Relaxed structures from a DFT study of the Σ59 (7-13)[11-2] symmetric tilt grain boundary in rock-salt TiN

They can include metastable forms and reference structures, such as a clean host or a free molecule. Learned potentials proposed many of the starting structures, and made any amorphous part.

One form of the boundary (44 N and 44 Ti atoms), relaxed in r2SCAN:
88
Lattice="5.1833 0 0 0.8639 6.6357 0 0 0 25.5488" pbc="T T T"
N 4.262 0.203 0.199
Ti 4.24 4.924 0.44
N 3.405 3.01 0.77
Ti 2.532 1.096 0.978
N 2.535 5.823 1.293
Ti 1.666 3.916 1.598
N 0.811 2.003 1.836
Ti 5.145 0.09 2.158
N 5.134 4.802 2.387
Ti 4.254 2.89 2.67
N 3.403 0.987 2.945
Ti 3.447 5.7 3.22
N 2.547 3.804 3.507
Ti 1.674 1.888 3.729
N 1.668 6.61 4.038
Ti 0.795 4.672 4.337
N 5.143 2.788 4.627
Ti 4.268 0.927 4.982
N 4.294 5.615 5.181
Ti 3.362 3.649 5.498
N 2.512 1.764 5.652
Ti 2.556 6.511 5.783
N 1.729 4.58 6.33
Ti 0.849 2.641 6.627
N 5.2 0.733 6.823
Ti 5.283 5.442 7.015
N 4.344 3.688 7.221
Ti 1.091 0.533 8.492
N 1.848 2.371 8.522
Ti 2.875 4.162 8.478
N 3.623 6.177 8.95
Ti 3.51 1.537 9.495
N 4.345 3.407 9.768
Ti 5.195 5.281 9.999
N 0.082 0.594 10.192
Ti 0.882 2.57 10.453
N 1.782 4.421 10.722
Ti 2.632 6.274 11.053
N 2.65 1.597 11.293
Ti 3.459 3.534 11.61
N 4.377 5.436 11.854
Ti 4.42 0.714 12.113
N 5.235 2.619 12.415
Ti 0.898 4.511 12.714
N 1.785 6.433 12.973
Ti 1.807 1.711 13.215
N 2.642 3.625 13.544
Ti 3.516 5.54 13.752
N 3.512 0.813 14.068
Ti 4.382 2.72 14.372
N 5.237 4.633 14.61
Ti 0.902 6.545 14.933
N 0.914 1.833 15.162
Ti 1.793 3.746 15.445
N 2.644 5.648 15.719
Ti 2.6 0.935 15.994
N 3.5 2.832 16.282
Ti 4.373 4.747 16.503
N 4.379 0.026 16.813
Ti 5.252 1.963 17.111
N 0.905 3.847 17.401
Ti 1.779 5.709 17.757
N 1.754 1.021 17.955
Ti 2.686 2.986 18.273
N 3.535 4.871 18.427
Ti 3.491 0.125 18.557
N 4.318 2.056 19.104
Ti 5.198 3.994 19.402
N 0.847 5.903 19.597
Ti 0.764 1.194 19.79
N 1.704 2.947 19.996
Ti 3.173 2.473 21.253
N 4.199 4.265 21.297
Ti 4.956 6.103 21.266
N 2.424 0.459 21.724
Ti 2.537 5.098 22.269
N 1.703 3.228 22.542
Ti 0.852 1.355 22.773
N 5.965 6.041 22.966
Ti 5.165 4.065 23.227
N 4.265 2.215 23.497
Ti 3.415 0.362 23.828
N 3.397 5.039 24.067
Ti 2.588 3.101 24.384
N 1.67 1.2 24.629
Ti 1.627 5.921 24.887
N 0.813 4.017 25.189
Ti 5.149 2.125 25.489

One form of the boundary (44 N and 44 Ti atoms), relaxed in r2SCAN:
88
Lattice="5.1833 0 0 0.8639 6.6357 0 0 0 26.4232" pbc="T T T"
N 2.661 2.364 0.13
Ti 1.797 0.446 0.448
N 1.795 5.179 0.668
Ti 0.952 3.279 0.981
N 5.25 1.35 1.217
Ti 5.249 6.065 1.538
N 4.378 4.169 1.798
Ti 3.565 2.247 2.072
N 2.663 0.349 2.365
Ti 2.636 5.077 2.611
N 1.789 3.154 2.899
Ti 0.899 1.214 3.129
N 0.934 5.966 3.506
Ti 5.169 4.128 3.763
N 4.386 2.14 3.983
Ti 3.432 0.214 4.233
N 3.5 4.971 4.6
Ti 2.649 3.065 4.66
N 1.86 1.121 5.16
Ti 1.878 5.765 5.461
N 1.009 3.901 5.619
Ti 5.442 2.07 5.691
N 5.183 2.075 7.501
Ti 0.998 3.934 7.659
N 1.8 5.819 7.69
Ti 1.639 1.037 8.229
N 2.524 3.047 8.408
Ti 3.357 4.99 8.8
N 3.354 0.227 8.954
Ti 4.187 2.134 9.16
N 5.122 4.059 9.455
Ti 5.894 5.992 9.694
N 0.791 1.228 10.033
Ti 1.628 3.16 10.358
N 2.523 5.065 10.582
Ti 2.533 0.331 10.927
N 3.372 2.248 11.155
Ti 4.288 4.14 11.405
N 5.113 6.068 11.697
Ti 5.124 1.339 11.941
N 0.789 3.255 12.281
Ti 1.66 5.176 12.499
N 1.648 0.449 12.831
Ti 2.506 2.363 13.06
N 3.386 4.272 13.342
Ti 4.25 6.19 13.659
N 4.253 1.457 13.88
Ti 5.096 3.357 14.193
N 0.797 5.285 14.428
Ti 0.798 0.57 14.749
N 1.669 2.466 15.01
Ti 2.482 4.389 15.284
N 3.384 6.287 15.577
Ti 3.411 1.558 15.822
N 4.259 3.481 16.111
Ti 5.148 5.422 16.341
N 5.113 0.669 16.717
Ti 0.878 2.508 16.974
N 1.661 4.496 17.194
Ti 2.615 6.422 17.445
N 2.547 1.665 17.812
Ti 3.399 3.571 17.871
N 4.187 5.515 18.371
Ti 4.169 0.871 18.672
N 5.039 2.734 18.831
Ti 0.606 4.565 18.903
N 0.865 4.561 20.713
N 4.247 0.817 20.902
Ti 5.049 2.702 20.871
Ti 4.408 5.599 21.441
N 3.523 3.589 21.62
Ti 2.69 1.646 22.012
N 2.693 6.409 22.166
Ti 1.861 4.501 22.372
N 0.925 2.577 22.667
Ti 0.153 0.644 22.905
N 5.257 5.408 23.245
Ti 4.419 3.476 23.57
N 3.524 1.57 23.793
Ti 3.514 6.305 24.139
N 2.675 4.388 24.366
Ti 1.759 2.495 24.616
N 0.934 0.568 24.908
Ti 0.923 5.296 25.153
N 5.258 3.381 25.493
Ti 4.387 1.46 25.71
N 4.399 6.187 26.042
Ti 3.541 4.272 26.272

One form of the boundary (90 N and 90 Ti atoms), relaxed in r2SCAN:
180
Lattice="6.0472 6.6357 0 -4.3195 6.6357 0 0 0 26.1963" pbc="T T T"
Ti -2.012 6.86 0.271
Ti 3.177 6.876 0.303
N -2.874 4.944 0.529
N 2.298 4.959 0.504
Ti 1.453 3.042 0.825
Ti 2.316 9.667 0.848
N 0.579 1.13 1.075
N 1.456 7.764 1.113
Ti 0.593 5.855 1.364
Ti 1.461 12.468 1.359
N 0.579 10.577 1.637
N -0.295 3.949 1.651
Ti -1.127 2.031 1.945
Ti -0.268 8.675 1.854
N -1.143 6.752 2.18
N 4.02 6.765 2.19
Ti 3.147 4.85 2.437
Ti -2.059 4.839 2.486
N 2.32 2.935 2.762
N 3.168 9.544 2.813
Ti -2.841 7.636 2.987
Ti 2.255 7.647 3.137
N -3.719 5.736 3.347
N 1.452 5.759 3.368
Ti 0.506 3.938 3.572
Ti 1.418 10.444 3.665
N -0.274 1.937 3.826
N 0.569 8.551 3.809
Ti 4.888 6.588 3.98
Ti -0.328 6.654 4.014
N 4.021 4.728 4.249
N -1.181 4.727 4.392
Ti -1.073 9.458 4.569
Ti 3.955 9.411 4.69
N -1.879 7.54 5.06
N 3.363 7.465 5.115
Ti -2.809 5.604 5.279
N 1.492 3.72 5.449
Ti 2.469 5.55 5.387
Ti 0.749 1.912 5.479
N 2.377 10.435 5.462
N 3.875 5.105 6.716
Ti 4.732 6.91 6.822
Ti -0.436 7.125 6.801
N -0.52 2.234 7
N 0.325 8.864 7.054
Ti 1.276 10.713 7.092
Ti 0.464 4.062 7.258
N 1.19 6.098 7.403
N 2.092 12.653 7.496
Ti 2.003 8.019 7.938
Ti 1.146 1.292 8.074
N 1.983 3.259 8.221
N 2.849 9.893 8.187
Ti 2.85 5.178 8.355
Ti -2.371 5.142 8.455
N -1.412 7.083 8.616
N 3.758 7.103 8.646
Ti -1.442 2.399 8.834
Ti -0.634 9.069 8.924
N -0.571 4.276 9.178
N 0.294 10.898 9.243
Ti 5.429 6.136 9.524
Ti 0.275 6.165 9.456
N 1.157 8.088 9.748
N 0.265 1.455 9.809
Ti 1.108 3.389 10.099
Ti 2.012 9.995 10.094
N -3.165 5.281 10.322
N 2.01 5.291 10.333
Ti -2.251 7.181 10.618
Ti 2.91 7.195 10.605
N -1.444 9.107 10.881
N 3.736 9.107 10.877
Ti -1.436 4.364 11.141
Ti 3.724 4.372 11.187
N -0.568 6.285 11.431
N 4.605 6.287 11.446
Ti -0.58 1.58 11.686
Ti 0.314 8.201 11.682
N 0.276 3.484 12.026
N 1.144 10.118 12.006
Ti 1.134 5.398 12.236
Ti 2.023 12.025 12.233
N -3.168 7.302 12.538
N 2.02 7.305 12.529
Ti 2.021 2.574 12.801
Ti 2.866 9.224 12.848
N -2.308 4.493 13.087
N 2.87 4.495 13.074
Ti -1.449 6.395 13.401
Ti 3.74 6.412 13.369
N -0.57 8.312 13.602
N 4.601 8.327 13.627
Ti -0.588 3.604 13.947
Ti 0.274 10.229 13.923
N 0.272 5.507 14.212
N 1.149 12.142 14.174
Ti 0.267 0.803 14.457
Ti 1.135 7.416 14.462
N 1.149 2.695 14.735
N 2.023 9.323 14.749
Ti 1.996 4.596 14.953
Ti 2.855 11.241 15.043
N -2.292 6.506 15.288
N 2.871 6.52 15.278
Ti -1.419 8.422 15.535
Ti 3.787 8.433 15.584
N -1.44 3.727 15.911
N -0.593 10.337 15.86
Ti 4.569 5.636 16.085
Ti -0.527 5.624 16.235
N 5.447 7.535 16.445
N 0.276 7.512 16.466
Ti 1.221 9.333 16.67
Ti 0.31 2.827 16.763
N 1.159 4.721 16.907
N 2.002 11.335 16.924
Ti 2.056 6.618 17.112
Ti -3.161 6.684 17.078
N -2.293 8.544 17.347
N 2.909 8.545 17.49
Ti 2.801 3.813 17.667
Ti -2.227 3.86 17.788
N 3.607 5.732 18.158
N -1.636 5.806 18.213
Ti 4.536 7.668 18.377
Ti -0.741 7.721 18.485
N 0.236 9.551 18.547
N -0.65 2.837 18.56
Ti 0.979 11.359 18.578
N -2.148 8.166 19.814
Ti 2.164 6.146 19.899
Ti -3.004 6.361 19.92
N 2.247 11.038 20.099
Ti 0.451 2.559 20.19
N 1.402 4.407 20.152
Ti 1.263 9.21 20.356
N 0.538 7.173 20.501
N -0.364 0.618 20.595
Ti -0.276 5.252 21.036
Ti 0.581 11.979 21.172
N -1.121 3.379 21.285
N -0.255 10.012 21.319
Ti -1.122 8.094 21.453
Ti 4.099 8.129 21.553
N -2.03 6.169 21.744
N 3.139 6.189 21.714
Ti 3.17 10.873 21.932
Ti 2.362 4.202 22.022
N 1.434 2.373 22.341
N 2.299 8.996 22.276
Ti -3.701 7.135 22.622
Ti 1.453 7.106 22.554
N 0.571 5.183 22.846
N 1.463 11.817 22.907
Ti -0.284 3.277 23.192
Ti 0.62 9.882 23.197
N -0.282 7.981 23.432
N 4.893 7.99 23.42
Ti -1.182 6.076 23.703
Ti 3.979 6.09 23.716
N -2.009 4.165 23.975
N 3.172 4.165 23.979
Ti 3.164 8.907 24.239
Ti -1.996 8.9 24.285
N -2.877 6.985 24.545
N 2.296 6.986 24.529
Ti 1.414 5.07 24.78
Ti 2.308 11.691 24.784
N 0.584 3.153 25.104
N 1.452 9.787 25.124
Ti -0.295 1.246 25.331
Ti 0.594 7.873 25.334
N -0.292 5.966 25.627
N 4.896 5.969 25.636
Ti -1.138 4.048 25.946
Ti -0.293 10.697 25.9
N -1.142 8.777 26.172
N 4.036 8.778 26.185

One form of the boundary (48 N and 48 Ti atoms), relaxed in r2SCAN:
96
Lattice="5.1833 0 0 0.8639 6.6357 0 0 0 28.4985" pbc="T T T"
N 2.856 1.344 0.097
Ti 2.881 6.078 0.403
N 1.989 4.156 0.614
Ti 1.107 2.224 0.944
N 0.258 0.333 1.211
Ti 5.473 5.051 1.473
N 4.575 3.145 1.779
Ti 3.692 1.257 2.037
N 3.75 5.955 2.317
Ti 2.801 4.019 2.425
N 1.99 2.136 2.934
Ti 1.103 0.262 3.186
N 1.168 4.914 3.39
Ti 5.439 2.973 3.679
N 4.557 1.107 4.003
Ti 4.676 5.877 4.101
Ti 2.842 1.899 4.924
N 2.125 0.016 5.025
Ti 2.369 4.78 5.021
N 4.073 3.74 5.407
Ti 0.546 3.222 6.477
N 1.518 4.912 6.749
N 2.138 2.067 7.009
Ti 1.736 0.043 7.071
Ti 3.244 3.801 7.504
N 4.021 5.75 7.819
N 4.957 3.105 8.3
Ti 5.795 5.087 8.565
N 0.695 0.232 8.848
Ti 1.441 2.099 9.048
N 2.332 4.035 9.39
Ti 3.27 5.991 9.748
N 3.168 1.248 9.999
Ti 4.051 3.089 10.134
N 4.947 5.062 10.503
Ti 4.935 0.375 10.697
N 0.606 2.257 11.03
Ti 1.458 4.169 11.291
N 2.326 6.08 11.594
Ti 2.319 1.358 11.891
N 3.194 3.272 12.131
Ti 4.06 5.186 12.417
N 4.051 0.456 12.696
Ti 4.906 2.364 12.976
N 0.6 4.28 13.245
Ti 1.475 6.191 13.483
N 1.456 1.468 13.806
Ti 2.312 3.385 14.071
N 3.191 5.291 14.347
Ti 3.166 0.558 14.652
N 4.058 2.479 14.863
Ti 4.94 4.411 15.193
N 5.789 6.302 15.46
Ti 0.575 1.585 15.722
N 1.472 3.491 16.028
Ti 2.355 5.378 16.286
N 2.297 0.681 16.566
Ti 3.246 2.617 16.674
N 4.057 4.5 17.183
Ti 4.944 6.373 17.436
N 4.879 1.722 17.639
Ti 0.608 3.663 17.928
N 1.49 5.529 18.252
Ti 1.371 0.759 18.351
Ti 3.205 4.737 19.173
Ti 3.678 1.856 19.27
N 3.923 6.62 19.274
N 1.974 2.895 19.656
Ti 5.502 3.414 20.727
N 4.529 1.724 20.999
N 3.909 4.568 21.259
Ti 4.312 6.593 21.32
Ti 2.803 2.834 21.753
N 2.027 0.886 22.068
N 1.09 3.531 22.549
Ti 0.252 1.549 22.814
N 5.352 6.404 23.097
Ti 4.606 4.537 23.297
N 3.715 2.6 23.639
Ti 2.777 0.644 23.997
N 2.88 5.387 24.248
Ti 1.996 3.546 24.383
N 1.1 1.573 24.752
Ti 1.112 6.261 24.947
N 5.441 4.378 25.28
Ti 4.589 2.467 25.54
N 3.721 0.556 25.843
Ti 3.729 5.277 26.141
N 2.853 3.364 26.381
Ti 1.987 1.45 26.667
N 1.996 6.18 26.945
Ti 1.141 4.272 27.225
N 5.447 2.356 27.495
Ti 4.572 0.444 27.732
N 4.591 5.167 28.055
Ti 3.735 3.251 28.321

The cleaved cell (44 N and 44 Ti atoms, net moment 1 μB), relaxed in r2SCAN:
88
Lattice="5.1833 0 0 0.8639 6.6357 0 0 0 38.5488" pbc="T T F"
Ti 1.139 0.577 7.106
N 1.884 2.367 7.221
Ti 2.66 4.177 7.637
N 3.506 6.186 7.686
Ti 3.471 1.496 8.176
N 4.334 3.415 8.301
Ti 5.103 5.322 8.611
N 5.254 0.578 8.797
Ti 0.812 2.546 9.072
N 1.769 4.405 9.383
Ti 2.62 6.33 9.691
N 2.644 1.596 9.968
Ti 3.499 3.501 10.304
N 4.376 5.424 10.493
Ti 4.448 0.686 10.763
N 5.245 2.605 11.064
Ti 0.941 4.501 11.301
N 1.785 6.425 11.635
Ti 1.792 1.703 11.886
N 2.649 3.618 12.196
Ti 3.508 5.543 12.396
N 3.523 0.809 12.711
Ti 4.383 2.725 13.02
N 5.25 4.622 13.244
Ti 0.899 6.524 13.591
N 0.924 1.823 13.809
Ti 1.821 3.738 14.096
N 2.659 5.641 14.366
Ti 2.619 0.917 14.646
N 3.511 2.824 14.931
Ti 4.382 4.743 15.166
N 4.39 0.017 15.465
Ti 5.263 1.961 15.745
N 0.915 3.842 16.044
Ti 1.785 5.705 16.399
N 1.763 1.016 16.607
Ti 2.698 2.979 16.92
N 3.545 4.866 17.077
Ti 3.505 0.118 17.205
N 4.331 2.055 17.753
Ti 5.204 3.995 18.064
N 0.858 5.899 18.249
Ti 0.771 1.193 18.434
N 1.717 2.946 18.643
Ti 3.177 2.481 19.906
N 4.211 4.269 19.946
Ti 4.969 6.109 19.92
N 2.434 0.465 20.373
Ti 2.553 5.105 20.922
N 1.71 3.233 21.19
Ti 0.865 1.359 21.422
N 0.789 6.047 21.615
Ti 5.173 4.067 21.891
N 4.276 2.218 22.152
Ti 3.429 0.369 22.491
N 3.407 5.043 22.721
Ti 2.595 3.105 23.025
N 1.681 1.204 23.286
Ti 1.645 5.924 23.531
N 0.823 4.022 23.841
Ti 5.161 2.125 24.14
N 4.27 0.208 24.403
Ti 4.24 4.927 24.643
N 3.415 3.015 24.976
Ti 2.535 1.11 25.204
N 2.541 5.831 25.501
Ti 1.662 3.933 25.781
N 0.812 2.012 26.039
Ti 5.145 0.092 26.335
N 5.132 4.808 26.561
Ti 4.272 2.892 26.92
N 3.41 0.988 27.149
Ti 3.466 5.695 27.447
N 2.551 3.807 27.715
Ti 1.676 1.9 27.923
N 1.679 6.621 28.237
Ti 0.809 4.709 28.475
N 5.117 2.8 28.839
Ti 4.176 0.935 29.144
N 4.292 5.601 29.387
Ti 3.379 3.668 29.849
N 2.489 1.799 29.921
Ti 2.506 6.569 30.015
N 1.699 4.623 30.433
Ti 0.713 2.596 30.646
N 5.232 0.718 30.969
Ti 5.328 5.439 31.081
N 4.476 3.746 31.442
